Relaxed surfaces of Ba2NbTaNO5 (P4/nmm)

Miller indices refer to the conventional cell with roughly a = 5.8 Å, c = 8.2 Å. A slab's termination, or an adsorbate's site, needn't be the most stable one. Unless it was free, the lattice is the bulk crystal's, which may come from another functional.

A (001) slab with Ba2O4 beyond the crystal's formula (Ba18N8Nb8O44Ta8), relaxed in r2SCAN:
86
Lattice="8.1948 0 0 0 8.1948 0 0 0 32.2911" pbc="T T F"
O 2.184 0.136 8.001
Ba 0 2.049 7.995
Ba 4.097 2.049 8.035
O 6.011 3.961 8.001
Ba 4.097 6.146 7.995
O 5.978 0.167 8.059
O 2.216 3.931 8.059
O 0.02 0.037 9.944
Ta 6.169 4.12 9.891
O 8.175 4.06 9.944
O 6.109 6.126 9.944
O 2.086 6.167 9.944
Ta 2.026 8.172 9.891
O 2.023 2.012 10.013
O 6.172 2.085 10.013
Nb 2.02 4.126 9.974
O 4.134 4.123 10.013
O 4.061 8.169 10.013
Nb 6.175 8.166 9.974
Ba 0 2.049 12.029
Ba 4.097 2.049 12.005
N 2.049 4.098 12.039
Ba 0 6.146 11.987
Ba 4.097 6.146 12.029
N 6.145 8.194 12.039
N 6.161 4.112 12.085
N 2.033 8.18 12.085
Ta 6.147 -0.001 14.028
Ta 2.048 4.098 14.028
Nb 6.148 4.098 13.96
Nb 2.047 8.194 13.96
O 4.109 0 14.12
O 6.146 2.035 14.119
O 2.049 2.062 14.119
O 0.018 4.099 14.125
O 4.086 4.097 14.12
O 2.047 6.129 14.126
O 6.148 6.163 14.126
O 8.176 8.193 14.125
O 6.14 0.003 16.102
Ba 0 2.049 16.148
Ba 4.097 2.049 16.143
O 2.055 4.094 16.102
Ba 0 6.146 16.143
Ba 4.097 6.146 16.148
O 2.043 0.003 16.189
O 6.152 4.094 16.189
O 0.012 0 18.171
O 2.049 2.035 18.172
O 6.146 2.062 18.172
O 4.116 4.099 18.166
O 8.183 4.097 18.171
O 6.144 6.129 18.165
O 2.051 6.163 18.165
O 4.079 8.193 18.166
Ta 2.049 -0.001 18.263
Nb 2.05 4.098 18.331
Ta 6.146 4.098 18.263
Nb 6.144 8.194 18.331
N 2.064 4.112 20.206
N 6.131 8.18 20.206
Ba 0 2.049 20.286
Ba 4.097 2.049 20.262
N 6.147 4.098 20.252
Ba 0 6.146 20.262
Ba 4.097 6.146 20.304
N 2.048 8.194 20.252
O 4.117 0.037 22.347
O 6.12 2.012 22.279
O 2.075 2.085 22.279
O 0.037 4.123 22.279
O 4.077 4.06 22.347
Nb 6.117 4.126 22.317
O 2.012 6.126 22.348
O 6.183 6.167 22.348
Nb 2.078 8.166 22.317
O 8.158 8.169 22.279
Ta 2.072 4.12 22.4
Ta 6.123 8.172 22.4
O 1.881 0.167 24.232
O 6.314 3.931 24.232
O 6.281 0.136 24.29
Ba 0 2.049 24.256
Ba 4.097 2.049 24.296
O 1.913 3.961 24.29
Ba 0 6.146 24.297

A (001) slab with Ba2O2 beyond the crystal's formula (Ba10N4Nb4O22Ta4), relaxed in r2SCAN:
44
Lattice="5.7946 0 0 0 5.7946 0 0 0 32.2911" pbc="T T F"
O 1.449 1.449 7.975
Ba 4.346 1.449 7.996
Ba 1.449 4.346 7.996
O 4.346 4.346 7.973
O 0.012 0.012 9.935
O 2.885 0.012 9.935
O 0.012 2.885 9.935
O 2.885 2.885 9.935
Ta 1.449 1.449 10.004
Nb 4.346 4.346 10.029
N 1.449 1.449 12.037
Ba 4.346 1.449 12.049
Ba 1.449 4.346 12.049
N 4.346 4.346 12.024
Nb 1.449 1.449 14.016
Ta 4.346 4.346 14.05
O 2.908 2.908 14.113
O 5.784 2.908 14.113
O 2.908 5.784 14.113
O 5.784 5.784 14.113
Ba 4.346 1.449 16.146
Ba 1.449 4.346 16.146
O 4.346 4.346 16.125
O 1.449 1.449 16.167
O 0.011 0.011 18.178
O 2.887 0.011 18.178
Ta 1.449 1.449 18.241
O 0.011 2.887 18.178
O 2.887 2.887 18.178
Nb 4.346 4.346 18.275
Ba 4.346 1.449 20.242
Ba 1.449 4.346 20.242
N 1.449 1.449 20.267
N 4.346 4.346 20.254
Nb 1.449 1.449 22.262
Ta 4.346 4.346 22.287
O 2.91 2.91 22.357
O 5.782 2.91 22.357
O 2.91 5.782 22.357
O 5.782 5.782 22.357
O 1.449 1.449 24.318
Ba 4.346 1.449 24.296
Ba 1.449 4.346 24.296
O 4.346 4.346 24.316

A (001) slab with Ba4Ta2O10 beyond the crystal's formula (Ba12N4Nb4O30Ta6), relaxed in r2SCAN:
56
Lattice="8.1948 0 0 0 8.1948 0 0 0 28.2039" pbc="T T F"
O 4.558 0.865 7.683
O 7.734 0.865 7.683
Ta 6.146 0.035 8.062
O 6.146 6.376 8.124
Ba 0.121 2.078 9.833
Ba 3.976 2.078 9.833
O 6.146 0.318 9.943
Ba 0.03 6.067 9.86
Ba 4.068 6.067 9.86
O 6.146 3.929 10.068
O 2.049 4.17 10.062
O 2.049 8.104 10.075
O 6.146 6.134 11.848
Ta 6.146 4.071 11.937
O 2.049 2.015 11.976
O 4.134 4.11 12.023
O 8.158 4.11 12.023
O 0.011 8.185 11.984
Ta 2.049 8.181 11.985
O 4.086 8.185 11.984
O 6.146 2.077 12.148
Nb 2.049 4.1 12.122
O 2.049 6.169 12.074
Nb 6.146 0.001 12.198
N 6.146 8.104 14.038
N 2.049 0.027 14.143
Ba 0.021 2.049 14.102
Ba 4.077 2.049 14.102
N 2.049 4.07 14.061
Ba 0.034 6.146 14.102
Ba 4.064 6.146 14.102
N 6.146 4.188 14.166
Nb 6.146 4.097 16.006
O 6.146 2.02 16.056
O 2.049 6.123 16.13
Nb 2.049 8.192 16.081
O 2.049 2.083 16.228
O 0.011 4.107 16.22
Ta 2.049 4.112 16.219
O 4.086 4.107 16.22
O 4.134 8.182 16.181
O 8.158 8.182 16.181
Ta 6.146 0.026 16.267
O 6.146 6.158 16.356
O 6.146 0.169 18.136
O 2.049 4.188 18.128
O 2.049 8.122 18.142
O 6.146 3.78 18.261
Ba 0.03 6.225 18.344
Ba 4.068 6.225 18.344
Ba 0.121 2.019 18.371
Ba 3.976 2.019 18.371
Ta 6.146 4.063 20.142
O 6.146 5.916 20.08
O 4.558 3.232 20.521
O 7.734 3.232 20.521

A (001) slab with Ba2N2 beyond the crystal's formula (Ba10N6Nb4O20Ta4), relaxed in r2SCAN:
44
Lattice="5.7946 0 0 0 5.7946 0 0 0 32.2543" pbc="T T F"
N 1.449 1.449 7.906
Ba 4.346 1.449 7.876
Ba 1.449 4.346 7.876
N 4.346 4.346 7.899
Nb 1.449 1.449 9.737
Ta 4.346 4.346 9.766
O 2.904 2.904 9.956
O 5.788 2.904 9.956
O 2.904 5.788 9.956
O 5.788 5.788 9.956
Ba 4.346 1.449 11.984
Ba 1.449 4.346 11.984
O 1.449 1.449 12.092
O 4.346 4.346 12.052
O 0.014 0.014 14.057
O 2.883 0.014 14.057
Ta 1.449 1.449 14.083
O 0.014 2.883 14.057
O 2.883 2.883 14.057
Nb 4.346 4.346 14.143
Ba 4.346 1.449 16.127
Ba 1.449 4.346 16.127
N 4.346 4.346 16.099
N 1.449 1.449 16.155
Nb 1.449 1.449 18.112
O 2.912 2.912 18.198
O 5.78 2.912 18.198
Ta 4.346 4.346 18.171
O 2.912 5.78 18.198
O 5.78 5.78 18.198
O 1.449 1.449 20.202
O 4.346 4.346 20.163
Ba 4.346 1.449 20.27
Ba 1.449 4.346 20.27
O 0.006 0.006 22.299
O 2.891 0.006 22.299
O 0.006 2.891 22.299
O 2.891 2.891 22.299
Ta 1.449 1.449 22.489
Nb 4.346 4.346 22.517
N 4.346 4.346 24.348
N 1.449 1.449 24.355
Ba 4.346 1.449 24.378
Ba 1.449 4.346 24.378
